Relaxed structures: amorphous SiO2/HfO2 with an oxide layer of 75% Cs and 25% P

Each slab has the added oxide between SiO2 below and HfO2 above. Learned potentials melted, quenched and relaxed it. DFT then relaxed only its middle, for up to 12 steps.

A slab (Cs6Hf24O104P2Si24), relaxed in r2SCAN:
160
Lattice="10.5 0 0 0 10.5 0 0 0 31" pbc="T T F"
O 7.487 4.775 5.478
O 4.785 4.361 5.587
O 6.222 2.207 5.75
O 2.153 3.563 5.947
O 9.976 4.324 5.911
O 9.567 6.902 5.943
Si 6.265 3.812 6.036
O 0.274 1.742 6.237
Si 8.825 5.439 6.24
O 1.538 8.068 6.163
O 9.984 9.557 6.332
O 6.051 10.086 6.31
O 8.296 1.01 6.403
Si 0.625 3.317 6.481
Si 3.409 4.463 6.47
O 2.889 5.972 6.492
O 4.306 8.141 6.567
Si 6.728 1.001 6.734
Si 10.488 8.053 6.681
Si 9.77 0.587 6.824
Si 2.859 7.511 6.931
Si 5.507 8.925 7.313
O 6.395 3.799 7.656
O 8.242 5.737 7.727
O 6.797 7.999 7.751
O 0.604 3.731 8.035
O 3.838 4.085 8.004
O 0.049 7.833 8.332
O 9.853 0.628 8.431
O 6.477 1.127 8.361
Si 7.15 6.618 8.544
O 2.609 7.785 8.515
O 4.895 9.647 8.631
Si 5.287 4.387 8.666
O 5.663 5.964 8.732
Si 1.294 8.285 9.3
Si 5.675 0.273 9.506
Si 10.391 3.466 9.483
O 1.262 9.889 9.62
Si 0.187 0.619 9.808
O 8.821 2.993 9.753
O 0.748 2.161 10.038
O 7.982 6.709 9.951
O 4.628 1.341 10.125
O 5.104 3.945 10.202
O 10.286 4.965 10.171
O 1.375 7.378 10.628
O 6.518 10.093 10.692
Si 9.04 5.836 10.851
O 9.674 0.306 11.013
Si 5.114 2.559 11.07
Si 8.149 3.131 11.253
O 6.712 2.437 11.365
O 8.102 4.726 11.609
Cs 4.419 6.702 11.798
O 9.727 6.817 11.941
Si 0.685 7.534 12.089
O 0.662 9.124 12.298
O 9.068 2.425 12.384
O 4.208 2.603 12.388
Si 6.484 9.858 12.365
Si 9.246 0.796 12.503
O 2.538 0.548 12.803
O 6.388 8.359 12.794
O 7.884 0.08 12.924
O 5.21 0.262 12.88
O 1.633 6.953 13.262
Si 3.979 1.228 13.371
Si 1.297 10.185 13.36
O 10.463 0.629 13.591
O 1.723 9.304 14.641
Cs 1.044 3.38 14.764
Cs 7.948 6.225 14.808
Si 1.327 7.679 14.781
O 3.883 1.588 14.881
O 10.315 7.485 15.078
O 2.537 7.145 15.716
O 2.586 4.781 16.527
Cs 9.431 9.784 16.716
Cs 5.29 3.567 16.769
O 9.58 4.011 16.838
Cs 4.78 9.629 16.778
P 2.486 6.183 17.023
O 7.289 0.847 17.659
O 1.165 6.577 17.697
O 3.777 6.611 17.755
O 7.872 5.457 18.022
P 8.978 4.38 18.142
O 8.514 3.148 19.007
O 9.91 4.967 19.289
O 5.82 7.856 19.422
Hf 7.316 1.295 19.459
O 5.611 2.573 19.507
O 9.245 7.679 19.474
O 2.331 0.036 19.587
O 5.544 0.064 19.601
O 9.447 0.279 19.564
O 2.315 2.531 19.577
O 2.347 7.83 19.643
O 2.357 5.322 19.683
O 5.728 5.329 19.668
Hf 0.672 6.667 19.784
Hf 7.389 6.67 19.778
Hf 4.047 6.608 19.877
Hf 0.7 1.217 19.985
Hf 3.994 1.402 20.079
Hf 9.225 9.198 21.029
O 0.353 2.805 21.143
Hf 5.779 3.917 21.095
Hf 9.185 3.95 21.127
Hf 2.249 3.991 21.098
Hf 2.337 9.157 21.136
Hf 5.81 9.223 21.084
O 7.543 2.827 21.304
O 7.527 8.066 21.308
O 0.497 8.151 21.263
O 7.529 0.063 21.393
O 7.676 5.411 21.398
O 4.117 8.07 21.357
O 4.017 2.833 21.472
O 0.511 5.384 21.529
O 0.636 0.127 21.593
O 3.993 0.104 21.619
O 4.023 5.341 21.575
O 2.291 4.221 23.215
O 5.793 4.218 23.214
O 9.288 4.22 23.213
O 2.295 9.471 23.219
O 5.789 9.469 23.213
O 9.29 9.469 23.216
O 2.291 1.499 23.412
O 5.789 1.497 23.412
O 9.29 1.496 23.41
O 2.292 6.749 23.41
O 5.791 6.746 23.408
O 9.291 6.748 23.41
Hf 0.541 0.386 23.701
Hf 4.04 0.384 23.701
Hf 7.539 0.385 23.698
Hf 0.54 5.636 23.697
Hf 4.041 5.634 23.696
Hf 7.54 5.634 23.697
Hf 2.291 2.972 24.8
Hf 5.79 2.972 24.801
Hf 9.29 2.972 24.798
Hf 2.293 8.22 24.802
Hf 5.791 8.221 24.798
Hf 9.291 8.221 24.801
O 0.54 1.827 25.225
O 4.039 1.825 25.227
O 7.541 1.826 25.223
O 0.538 4.268 25.171
O 4.042 4.267 25.172
O 7.541 4.269 25.174
O 0.542 7.075 25.224
O 4.042 7.073 25.223
O 7.541 7.075 25.222
O 0.54 9.517 25.176
O 4.044 9.516 25.178
O 7.538 9.518 25.172

A slab (Cs6Hf24O104P2Si24), relaxed in r2SCAN:
160
Lattice="10.5 0 0 0 10.5 0 0 0 31" pbc="T T F"
O 8.751 1.072 5.488
O 0.899 1.515 5.605
O 9.747 3.645 5.696
O 7.981 8.925 5.766
O 6.188 0.344 5.966
O 3.649 1.097 6.02
O 9.071 6.394 5.972
Si 9.928 2.061 6.076
Si 7.746 10.481 6.205
O 7.373 4.471 6.345
Si 8.949 4.845 6.477
Si 2.13 1.106 6.604
Si 8.864 7.868 6.647
O 10.311 8.581 6.726
Si 5.07 1.144 6.818
O 5.533 2.681 6.985
O 1.906 10.106 7.18
Si 6.373 3.944 7.495
O 9.815 1.931 7.705
O 2.064 2.247 7.737
O 8.029 0.079 7.811
O 5.334 5.141 7.836
Si 0.784 9.171 7.863
O 9.45 4.824 8.034
O 8.181 7.773 8.132
O 4.922 0.519 8.318
O 1.421 7.861 8.549
Si 9.256 0.728 8.644
O 7.304 3.575 8.789
O 10.433 10.126 8.875
O 3.167 4.187 8.985
Si 4.35 5.271 9.104
Si 2.384 2.801 9.2
O 3.718 6.763 9.184
Si 8.512 4.523 9.332
Si 2.292 7.252 9.746
Si 7.937 7.483 9.703
Si 4.633 0.879 9.894
O 7.917 5.899 9.877
O 3.29 1.776 10.02
O 8.763 1.249 10.067
O 1.073 3.021 10.069
O 5.226 4.895 10.385
O 6.527 7.891 10.438
O 5.813 1.658 10.644
O 9.291 3.986 10.622
O 1.563 6.056 10.574
O 9.099 8.182 10.611
O 4.252 10.106 10.781
O 2.574 8.323 10.876
Si 0.124 3.41 11.293
Si 8.822 1.301 11.689
Si 3.618 9.09 11.834
Si 5.038 4.856 11.98
Si 6.272 7.577 12.035
O 10.205 2.072 12.105
Si 1.926 5.619 12.109
Si 9.011 8.724 12.153
O 8.825 10.305 12.236
Si 5.991 1.922 12.286
O 3.445 5.085 12.268
O 7.623 2.095 12.381
O 0.876 4.389 12.354
O 6.008 6.045 12.506
O 4.878 8.29 12.46
O 5.421 3.444 12.595
O 7.649 8.054 12.796
O 10.391 8.425 12.916
O 2.553 9.36 13.062
O 5.301 0.879 13.217
O 1.788 6.774 13.213
Cs 2.554 1.916 13.549
Si 1.37 8.31 13.586
O 0.954 0.368 15.128
O 1.285 8.381 15.188
Cs 5.531 9.323 15.553
Cs 8.873 1.868 15.969
P 0.898 9.719 16.096
Cs 9.301 6.47 16.344
O 9.965 9.431 16.549
O 6.817 4.131 16.648
Cs 4.495 2.521 16.684
O 1.911 9.736 17.204
O 7.372 10.295 17.507
O 4.607 0.028 17.887
O 9.52 4.152 17.933
Cs 4.11 5.893 17.875
Hf 7.567 4.137 18.386
Hf 9.001 9.495 18.503
O 2.032 3.881 18.864
Hf 6.192 0.168 19.127
O 7.113 5.974 19.056
O 10.152 8.021 19.061
Hf 3.012 9.947 19.084
O 9.696 0.605 19.209
O 6.922 2.323 19.159
O 2.739 1.518 19.269
O 3.107 7.964 19.271
O 4.36 3.436 19.603
P 2.896 2.95 19.748
Hf 0.062 4.237 19.692
O 7.397 8.959 19.709
O 0.597 5.929 20.409
O 4.629 9.719 20.351
O 0.504 2.572 20.536
O 8.612 4.263 20.481
O 1.467 9.82 20.501
O 4.256 5.885 20.732
Hf 0.382 7.821 20.92
O 6.964 0.547 20.988
Hf 0.08 0.746 21.013
Hf 7.467 6.062 21.01
Hf 3.988 7.785 21.052
Hf 7.367 2.591 21.214
O 2.729 3.096 21.301
O 6.389 4.499 21.491
O 9.485 9.539 21.523
Hf 4.435 4.169 21.73
Hf 7.559 9.336 21.735
O 9.01 7.152 21.786
O 6.095 7.588 21.784
O 2.224 7.567 21.921
O 9.061 1.826 21.958
O 5.528 2.343 21.986
O 0.496 0.517 23.515
O 3.997 0.512 23.513
O 7.501 0.511 23.514
O 0.504 5.768 23.52
O 3.996 5.76 23.518
O 7.497 5.762 23.515
O 0.499 3.045 23.706
O 3.998 3.038 23.71
O 7.5 3.038 23.709
O 0.5 8.294 23.709
O 3.999 8.287 23.712
O 7.5 8.288 23.71
Hf 2.247 1.927 23.996
Hf 5.748 1.925 23.997
Hf 9.251 1.926 23.999
Hf 2.249 7.175 24.004
Hf 5.749 7.174 24.001
Hf 9.251 7.177 24
Hf 0.5 4.511 25.101
Hf 3.998 4.51 25.101
Hf 7.5 4.509 25.099
Hf 0.5 9.763 25.099
Hf 4 9.761 25.098
Hf 7.501 9.761 25.099
O 2.248 0.556 25.468
O 5.749 0.553 25.47
O 9.247 0.554 25.474
O 2.247 3.361 25.525
O 5.75 3.361 25.523
O 9.251 3.362 25.527
O 2.249 5.804 25.48
O 5.747 5.803 25.473
O 9.246 5.803 25.471
O 2.249 8.615 25.528
O 5.75 8.612 25.524
O 9.251 8.612 25.526

A slab (Cs6Hf24O104P2Si24), relaxed in r2SCAN:
160
Lattice="10.5 0 0 0 10.5 0 0 0 31" pbc="T T F"
O 8.5 3.417 5.196
O 6.526 1.433 5.715
Si 7.221 2.867 6.116
O 3.839 0.305 6.284
O 5.876 3.805 6.329
Si 9.366 3.855 6.586
Si 5.399 0.698 6.681
O 9.153 5.465 6.738
O 0.466 3.497 6.806
O 6.089 9.77 6.949
O 1.533 9.385 7.135
Si 2.679 0.043 7.432
O 3.312 3.668 7.429
O 8.234 2.994 7.468
O 7.688 7.738 7.526
Si 4.943 3.433 7.639
O 1.906 1.447 7.664
Si 1.785 3.06 7.731
O 5.182 1.82 7.871
Si 8.811 6.591 7.859
O 10.291 7.312 8.051
Si 6.584 8.789 8.116
Si 1.046 8.331 8.314
O 5.242 8.067 8.739
O 5.672 4.279 8.819
O 2.461 7.602 8.758
O 3.459 9.999 8.778
O 8.081 5.749 9.056
O 1.367 3.552 9.227
O 7.314 9.8 9.165
Si 3.756 8.474 9.31
O 0.505 9.265 9.528
Si 6.81 4.982 9.735
O 5.936 5.978 10.685
Si 7.684 10.041 10.698
Si 1.583 3.344 10.84
O 7.536 3.963 10.781
O 3.825 8.455 10.916
Si 10.383 8.77 10.939
O 8.748 8.848 11.049
O 3.129 2.936 11.092
O 8.356 0.938 11.237
O 0.271 7.224 11.21
O 6.267 9.994 11.447
O 0.691 2.114 11.474
O 1.325 4.784 11.585
O 0.472 9.849 11.938
Si 0.37 5.946 12.221
Si 8.076 4.359 12.262
O 9.433 5.198 12.297
Si 5.604 5.706 12.254
O 5.038 1.726 12.395
Si 0.706 0.826 12.524
Si 3.969 2.959 12.482
O 4.674 4.421 12.521
Si 4.036 8.318 12.522
Si 5.69 0.292 12.766
Si 8.375 1.385 12.82
O 5.048 7.076 12.86
O 7.011 5.346 12.991
O 8.209 2.972 13.068
O 2.623 7.994 13.146
O 2.12 0.671 13.238
O 4.701 9.615 13.264
O 9.833 1.028 13.448
O 7.121 0.615 13.566
O 0.647 6.532 13.705
O 3.041 2.884 13.805
Cs 8.318 8.014 14.18
Si 1.762 7.59 14.492
Si 2.76 1.388 14.6
O 1.147 8.965 15.079
O 4.143 0.951 15.204
O 1.499 1.399 15.614
O 2.543 6.747 15.565
Cs 9.8 3.681 15.957
Cs 4.045 4.486 15.981
O 7.011 4.829 16.312
Hf 0.583 10.295 16.618
O 6.897 7.382 16.722
O 9.566 8.968 16.681
Cs 4.338 8.862 16.871
P 6.959 5.926 17.336
Cs 6.048 1.804 17.561
O 10.313 1.379 17.767
Hf 8.366 8.246 18.055
O 1.731 9.758 18.082
O 5.662 5.793 18.215
O 8.241 6.059 18.192
Cs 1.282 6.33 18.156
O 7.903 10.199 18.337
O 4.058 3.26 19.459
O 9.777 8.118 19.49
Hf 0.001 1.898 19.617
O 10.428 3.911 19.697
O 4.224 10.319 19.719
O 6.812 3.847 19.88
O 2.903 8.04 19.908
O 7.118 8.394 19.867
Hf 5.113 4.869 19.992
Hf 2.099 9.953 20.01
Hf 8.284 10.257 20.223
O 1.932 1.566 20.25
O 10.422 10.375 20.352
O 8.624 1.742 20.467
O 3.177 5.201 20.741
O 6.4 0.683 20.779
P 4.958 0.101 21.027
Hf 3.148 2.987 21.242
O 5.261 6.564 21.289
Hf 7.044 2.752 21.43
Hf 10.25 4.841 21.406
O 0.993 6.495 21.415
Hf 10.277 8.131 21.418
O 8.82 6.504 21.518
Hf 3.079 7.022 21.518
Hf 7.046 7.44 21.555
O 4.217 1.198 21.748
O 5.133 3.73 21.902
O 1.606 9.037 21.892
O 5.109 9.319 21.884
O 1.403 3.814 22.022
O 8.536 3.91 22.047
O 8.461 9.101 21.977
O 3.268 2.607 23.628
O 6.765 2.611 23.63
O 10.271 2.615 23.626
O 3.27 7.859 23.619
O 6.77 7.862 23.623
O 10.269 7.864 23.627
O 3.269 5.133 23.815
O 6.771 5.137 23.818
O 10.268 5.141 23.824
O 3.271 10.386 23.821
O 6.772 10.39 23.816
O 10.271 10.391 23.813
Hf 1.516 4.022 24.11
Hf 5.019 4.018 24.109
Hf 8.52 4.025 24.111
Hf 1.52 9.273 24.105
Hf 5.021 9.272 24.105
Hf 8.521 9.274 24.106
Hf 3.27 1.356 25.212
Hf 6.771 1.356 25.211
Hf 10.271 1.358 25.208
Hf 3.271 6.606 25.203
Hf 6.771 6.609 25.206
Hf 10.271 6.612 25.212
O 1.519 0.208 25.634
O 5.023 0.209 25.633
O 8.521 0.208 25.634
O 1.516 2.65 25.584
O 8.522 2.65 25.581
O 5.016 2.651 25.588
O 1.522 5.46 25.635
O 5.02 5.46 25.629
O 8.518 5.461 25.64
O 1.522 7.901 25.578
O 5.019 7.901 25.577
O 8.52 7.903 25.579

A slab (Cs6Hf24O104P2Si24), relaxed in r2SCAN:
160
Lattice="10.5 0 0 0 10.5 0 0 0 30" pbc="T T F"
O 8.848 3.365 5.043
O 1.021 2.878 5.063
O 9.662 0.844 5.194
O 3.728 3.622 5.229
O 1.872 5.429 5.25
O 8.934 8.699 5.191
O 8.555 5.945 5.273
O 5.6 1.878 5.531
O 6.349 4.383 5.525
Si 10.038 2.383 5.583
Si 2.183 3.877 5.659
Si 7.954 4.515 5.789
O 3.03 7.819 5.877
Si 8.817 10.15 5.925
Si 5.149 3.364 5.977
Si 9.135 7.288 5.992
O 4.617 9.996 6.046
O 7.244 10.468 6.042
Si 1.817 6.752 6.205
O 0.26 7.228 6.17
Si 5.798 0.552 6.422
Si 4.233 8.568 6.712
O 5.679 7.827 6.907
O 10.024 2.492 7.211
O 2.139 3.711 7.28
O 8.171 4.303 7.405
O 8.223 7.359 7.351
O 9.385 9.998 7.427
O 4.959 3.397 7.605
O 2.187 6.271 7.717
O 5.723 0.973 8.004
Si 6.803 7.678 8.076
Si 9.48 3.697 8.153
O 3.749 8.803 8.226
O 1.15 9.013 8.224
O 0.044 4.913 8.256
Si 1.66 4.864 8.312
Si 10.202 9.527 8.708
Si 5.296 2.333 8.799
O 6.276 6.508 9.084
O 7.077 8.938 9.127
Si 2.456 8.821 9.155
O 9.32 3.132 9.641
O 9.513 8.335 9.606
O 10.329 0.285 9.718
O 6.509 2.906 9.717
O 2.178 4.596 9.794
O 4.08 2.082 9.867
O 2.34 7.506 10.085
O 2.59 10.056 10.178
Si 8.113 8.661 10.394
Si 6.106 6.548 10.708
Si 9.524 3.182 11.246
Si 6.533 3.499 11.241
O 6.094 5.045 11.245
O 4.695 7.152 11.215
O 7.37 7.478 11.24
Si 10.014 0.224 11.31
Si 1.868 4.499 11.383
O 8.593 9.854 11.431
Si 3.917 2.179 11.501
Si 3.099 7.245 11.495
O 0.274 4.18 11.618
O 9.845 1.721 11.845
O 8.041 3.495 11.827
Si 2.412 10.049 11.792
O 2.8 3.286 11.904
O 5.404 2.618 12.056
O 2.387 5.893 12.07
O 0.81 10.138 12.102
O 3.392 0.793 12.205
O 2.909 8.606 12.39
Cs 6.096 9.617 13.995
P 7.618 5.853 14.719
O 6.302 6.643 14.975
O 8.64 6.128 15.81
O 1.802 0.478 16.053
O 7.052 0.189 16.206
Cs 4.143 3.593 16.971
Cs 4.11 7.669 17.105
O 4.064 0.378 17.186
Cs 9.722 8.967 17.223
Cs 10.303 3.465 17.283
P 2.492 0.434 17.385
Hf 6.013 0.341 17.815
O 2.263 5.619 17.999
O 2.188 1.746 18.184
O 2.117 9.631 18.161
O 6.572 2.248 18.28
O 6.579 8.947 18.376
Cs 7.122 5.776 18.51
Hf 2.008 5.651 19.792
O 8.635 3.609 19.875
O 3.453 7.534 19.935
O 8.636 7.705 19.917
O 0.85 0.435 20.049
O 6.06 0.351 19.961
O 8.592 0.397 19.956
O 3.475 3.832 19.957
O 0.896 3.903 20.023
O 0.887 7.431 20.026
O 3.38 0.403 20.131
Hf 7.377 2.096 20.134
Hf 7.34 9.215 20.236
Hf 2.086 2.143 20.316
Hf 2.054 9.201 20.288
O 5.593 5.682 21.186
Hf 9.89 3.697 21.439
Hf 9.901 7.614 21.439
Hf 4.68 0.354 21.541
O 5.79 8.905 21.523
Hf 9.976 0.418 21.561
O 5.88 2.444 21.56
Hf 4.563 4.003 21.586
Hf 4.516 7.323 21.589
O 0.623 2.131 21.814
O 0.11 5.645 21.834
O 0.615 9.212 21.805
O 8.942 5.665 21.909
O 3.324 2.126 22.016
O 8.579 2.091 22.007
O 3.042 5.71 21.994
O 3.318 9.217 22.015
O 8.546 9.234 22.028
O 4.446 0.428 23.694
O 9.693 0.425 23.674
O 4.443 3.926 23.693
O 9.693 3.92 23.678
O 4.446 7.422 23.692
O 9.693 7.425 23.676
O 1.917 0.424 23.881
O 7.164 0.421 23.878
O 1.919 3.92 23.884
O 7.164 3.922 23.871
O 1.92 7.425 23.883
O 7.165 7.421 23.868
Hf 3.035 2.172 24.179
Hf 8.282 2.172 24.156
Hf 3.036 5.673 24.176
Hf 8.284 5.672 24.156
Hf 3.034 9.175 24.175
Hf 8.282 9.171 24.155
Hf 0.441 0.421 25.264
Hf 5.7 0.42 25.275
Hf 0.445 3.919 25.266
Hf 5.701 3.921 25.273
Hf 0.445 7.423 25.264
Hf 5.702 7.419 25.271
O 9.65 2.171 25.631
O 9.652 5.673 25.63
O 4.405 9.175 25.647
O 9.649 9.177 25.629
O 1.593 2.169 25.7
O 4.406 2.176 25.652
O 6.849 2.173 25.689
O 1.591 5.672 25.693
O 4.405 5.673 25.652
O 6.849 5.672 25.687
O 1.59 9.172 25.697
O 6.848 9.166 25.689

A slab (Cs6Hf24O104P2Si24), relaxed in r2SCAN:
160
Lattice="10.5 0 0 0 10.5 0 0 0 31" pbc="T T F"
O 0.013 8.662 5.347
O 0.058 4.29 5.355
O 8.322 10.027 5.426
O 9.067 2.102 5.463
O 1.52 6.485 5.598
O 8.272 7.332 5.621
O 6.614 1.457 5.745
O 2.605 4.09 5.72
O 2.578 8.879 5.687
O 8.034 4.657 5.817
Si 9.26 3.594 6.024
Si 9.034 8.709 5.996
Si 8.101 0.973 6.099
Si 1.323 4.971 6.095
Si 1.286 8.006 6.075
O 4.821 10.1 6.11
O 4.25 2.17 6.204
O 4.728 7.453 6.241
O 4.949 4.838 6.543
Si 3.943 8.838 6.537
Si 5.319 1.043 6.6
Si 3.852 3.66 6.632
Si 8.076 6.075 6.624
Si 5.199 6.271 7.247
O 6.773 6.34 7.508
O 9.481 3.463 7.641
O 9.126 8.83 7.621
O 8.233 0.871 7.722
O 1.112 4.947 7.723
O 9.29 6.03 7.706
O 1.049 8.034 7.688
O 3.565 8.89 8.116
O 5.707 0.946 8.19
O 3.523 3.583 8.192
Si 10.117 4.784 8.345
Si 10.39 8.672 8.624
O 4.507 6.543 8.694
Si 7.152 0.854 8.941
O 1.491 1.993 8.969
O 0.359 10.095 9.247
Si 3.988 7.927 9.36
Si 2.731 2.97 9.451
O 10.075 7.624 9.787
O 7.558 10.064 9.842
Si 0.611 1.026 9.945
O 7.223 2.147 9.923
O 9.956 4.721 9.916
O 5.253 8.57 10.18
O 9.724 1.743 10.318
O 2.188 4.239 10.327
O 2.815 7.719 10.461
O 3.57 2.068 10.558
Si 8.359 2.132 11.088
O 1.404 0.923 11.36
Si 9.883 7.639 11.382
Si 7.974 9.862 11.398
Si 9.532 4.803 11.478
O 9.387 9.147 11.728
O 8.485 3.595 11.759
O 8.988 6.319 11.766
P 5.505 8.291 11.763
Si 2.727 1.686 11.931
Si 1.982 4.477 11.919
O 7.057 8.625 11.941
Si 2.377 7.406 12.009
O 7.984 0.853 12.066
O 0.779 7.467 12.13
O 0.409 4.591 12.297
O 2.748 5.846 12.373
O 5.014 9.691 12.355
O 2.504 3.137 12.673
O 3.259 0.751 13.104
O 2.883 8.492 13.078
Si 3.839 9.774 13.52
O 8.412 4.281 14.707
O 4.286 9.725 15.005
Cs 5.755 5.972 15.093
Cs 7.34 9.696 15.276
O 8.462 1.805 15.391
Cs 0.466 5.486 15.532
P 8.186 3.24 15.773
Cs 4.089 2.179 16.287
O 6.737 3.411 16.396
O 3.1 4.928 16.677
O 9.77 7.92 16.664
O 8.996 3.596 17.109
Cs 2.412 8.825 17.058
O 4.721 7.222 17.714
Cs 9.813 0.721 17.833
O 7.423 6.104 18.07
Hf 8.787 7.614 18.232
O 7.282 8.894 18.173
Hf 7.376 4.169 18.323
Hf 3.821 5.512 18.311
O 5.369 4.094 18.551
Hf 5.781 7.947 19.237
O 2.339 6.505 19.497
O 9.886 8.791 19.585
O 3.374 1.618 19.686
O 9.858 6.442 19.748
O 7.062 2.629 19.802
O 3.25 4.125 19.829
O 10.388 2.672 19.932
O 4.77 9.397 19.98
O 8.609 4.591 20.073
O 2.02 9.418 20.169
Hf 5.012 2.805 20.292
O 4.905 6.436 20.306
Hf 1.74 2.823 20.44
Hf 1.085 7.752 20.426
O 7.507 7.721 20.647
O 8.779 0.595 20.731
Hf 3.499 0.007 21.071
Hf 8.665 2.567 21.097
Hf 8.669 9.243 21.283
Hf 3.425 5.677 21.355
Hf 8.619 6.107 21.459
O 5.167 1.191 21.593
O 1.8 1.358 21.715
O 4.838 4.121 21.758
O 1.721 4.352 21.768
O 10.041 7.943 21.983
O 7.51 4.485 22.128
O 2.02 7.088 22.123
O 7.744 1.932 22.831
O 10.203 2.542 22.904
O 9.977 5.656 23.047
O 2.785 10.048 23.016
O 7.78 6.813 23.2
O 4.363 6.027 23.316
O 7.952 9.644 23.256
O 5.267 9.401 23.397
Hf 1.156 0.851 23.597
Hf 0.871 4.196 23.562
Hf 5.855 4.508 23.583
Hf 6.297 0.747 23.665
O 5.16 2.587 23.738
Hf 0.762 7.457 23.819
O 0.304 9.426 23.934
O 2.183 2.747 24.089
Hf 6.434 7.93 24.345
Hf 8.854 2.432 24.508
O 7.488 3.927 24.629
O 1.799 5.652 24.568
Hf 8.643 5.74 24.725
Hf 3.642 9.567 24.8
O 6.365 6.003 25.031
O 2.346 7.98 25.026
Hf 9.027 9.71 24.966
O 10.175 0.982 25.118
Hf 3.653 6.24 25.131
O 7.677 0.888 25.173
Hf 3.769 2.337 25.171
O 9.95 4.12 25.15
O 9.726 7.4 25.211
O 2.447 0.629 25.33
O 4.961 0.648 25.291
O 4.1 4.287 25.645
O 4.731 7.953 25.564
O 7.493 8.688 25.738

A slab (Cs6Hf24O104P2Si24), relaxed in r2SCAN:
160
Lattice="10.5 0 0 0 10.5 0 0 0 30" pbc="T T F"
O 4.976 3.59 5.055
O 7.311 4.863 5.106
O 5.118 6.359 5.115
O 6.064 8.851 5.167
O 5.819 0.955 5.256
O 8.28 0.032 5.387
O 0.345 1.408 5.433
O 8.697 2.614 5.361
O 3.318 1.573 5.533
Si 5.746 4.946 5.571
Si 4.845 2.131 5.807
Si 5.002 7.804 5.844
O 3.46 8.271 5.77
Si 6.719 10.214 5.792
Si 9.296 1.217 5.937
Si 8.514 4.124 5.918
O 9.864 5.05 5.864
Si 1.825 1.175 6.111
O 1.703 10.051 6.116
O 1.164 7.209 6.322
Si 2.095 8.552 6.596
Si 0.31 5.913 6.896
O 5.679 4.941 7.204
O 5.481 2.404 7.317
O 1.847 2.175 7.399
O 7.958 3.794 7.415
O 5.318 7.782 7.444
O 6.62 9.999 7.429
O 9.252 0.925 7.566
O 1.253 4.799 7.628
Si 6.4 3.652 7.888
O 9.771 6.56 7.921
O 2.117 8.838 8.195
Si 1.799 3.466 8.377
Si 5.643 9.071 8.378
O 8.858 8.914 8.595
O 4.357 10.012 8.696
Si 8.988 0.016 8.859
Si 9.368 7.482 9.141
O 3.096 3.945 9.256
Si 2.911 9.579 9.396
O 0.787 2.779 9.527
O 6.56 3.654 9.453
O 10.323 0.225 9.728
O 2.367 0.605 9.728
O 7.799 0.635 9.801
O 6.189 8.587 9.82
O 8.225 6.628 9.909
Si 0.963 1.291 10.132
O 0.081 7.741 10.165
O 2.817 8.708 10.708
Si 3.311 4.534 10.837
O 3.305 6.166 10.78
Si 6.399 3.786 11.017
O 4.892 4.171 11.329
Si 7.451 0.884 11.361
Si 6.047 8.647 11.447
Si 8.047 6.382 11.492
O 6.674 2.292 11.631
O 7.431 4.871 11.704
O 0.84 1.177 11.773
Si 0.111 7.777 11.78
O 2.422 3.76 11.873
Si 3.213 7.369 11.944
O 6.53 10.165 11.893
O 7.04 7.507 12.054
O 4.635 8.427 12.118
O 9.487 6.628 12.232
O 8.762 0.997 12.3
O 10.089 9.243 12.289
Cs 3.756 1.197 12.379
O 1.529 7.482 12.403
Si 10.199 0.319 12.531
O 3.579 6.633 13.37
Cs 1.103 5.041 14.048
O 0.138 0.577 14.095
Cs 5.468 4.875 14.242
O 7.138 6.865 15.511
P 10.158 0.554 15.57
O 9.712 7.4 15.568
Cs 4.185 8.136 15.597
O 9.804 2.004 15.908
O 9.037 10.086 15.86
P 8.446 6.76 16.214
O 8.869 5.285 16.44
O 0.843 10.46 16.375
Hf 10.409 8.654 17.043
Cs 3.046 1.621 17.238
Hf 9.563 3.543 17.218
O 1.054 3.947 17.335
O 1.592 7.755 17.434
Cs 6.828 0.516 17.486
O 8.399 7.62 17.57
O 7.72 3.204 17.877
O 5.683 8.868 18.909
O 5.353 2.468 19.022
O 10.135 2.683 18.983
O 10.465 8.95 19.01
O 5.476 5.759 19.055
O 0.094 5.84 19.164
Hf 1.278 4.031 19.336
O 7.966 5.589 19.305
Hf 6.873 7.32 19.307
Hf 6.669 3.965 19.403
Hf 1.485 7.352 19.442
O 2.598 5.576 19.628
O 3.492 0.281 19.805
O 2.639 2.825 19.95
O 8.38 0.433 20.167
O 3.177 7.833 20.427
Hf 4.58 9.356 20.534
Hf 4.305 2.003 20.609
O 8.304 7.736 20.625
Hf 9.367 2.083 20.733
Hf 9.363 5.764 20.722
Hf 4.274 5.904 20.678
Hf 9.528 9.425 20.73
O 8.04 3.605 20.829
O 5.248 4.068 21.121
O 5.661 7.394 21.125
O 0.223 0.523 21.236
O 0.189 4.066 21.155
O 0.314 7.468 21.176
O 5.595 0.475 21.256
O 9.584 2.247 22.829
O 4.333 2.251 22.83
O 4.335 5.743 22.824
O 9.582 5.748 22.825
O 4.332 9.26 22.822
O 9.581 9.259 22.821
O 1.608 2.249 23.028
O 6.858 2.245 23.018
O 1.605 5.746 23.022
O 6.856 5.742 23.025
O 6.855 9.245 23.022
O 1.606 9.25 23.018
Hf 0.489 0.499 23.313
Hf 5.739 0.496 23.31
Hf 0.492 3.995 23.316
Hf 5.74 3.992 23.316
Hf 0.493 7.499 23.308
Hf 5.745 7.494 23.312
Hf 3.076 2.247 24.416
Hf 8.323 2.243 24.411
Hf 3.078 5.746 24.407
Hf 8.328 5.742 24.41
Hf 8.328 9.247 24.407
Hf 3.077 9.25 24.406
O 1.924 0.496 24.84
O 4.366 0.499 24.784
O 7.172 0.496 24.836
O 9.615 0.495 24.785
O 1.927 4 24.842
O 4.368 3.997 24.788
O 7.175 3.991 24.84
O 9.615 3.998 24.784
O 1.931 7.498 24.83
O 4.369 7.499 24.777
O 7.181 7.494 24.836
O 9.62 7.5 24.778
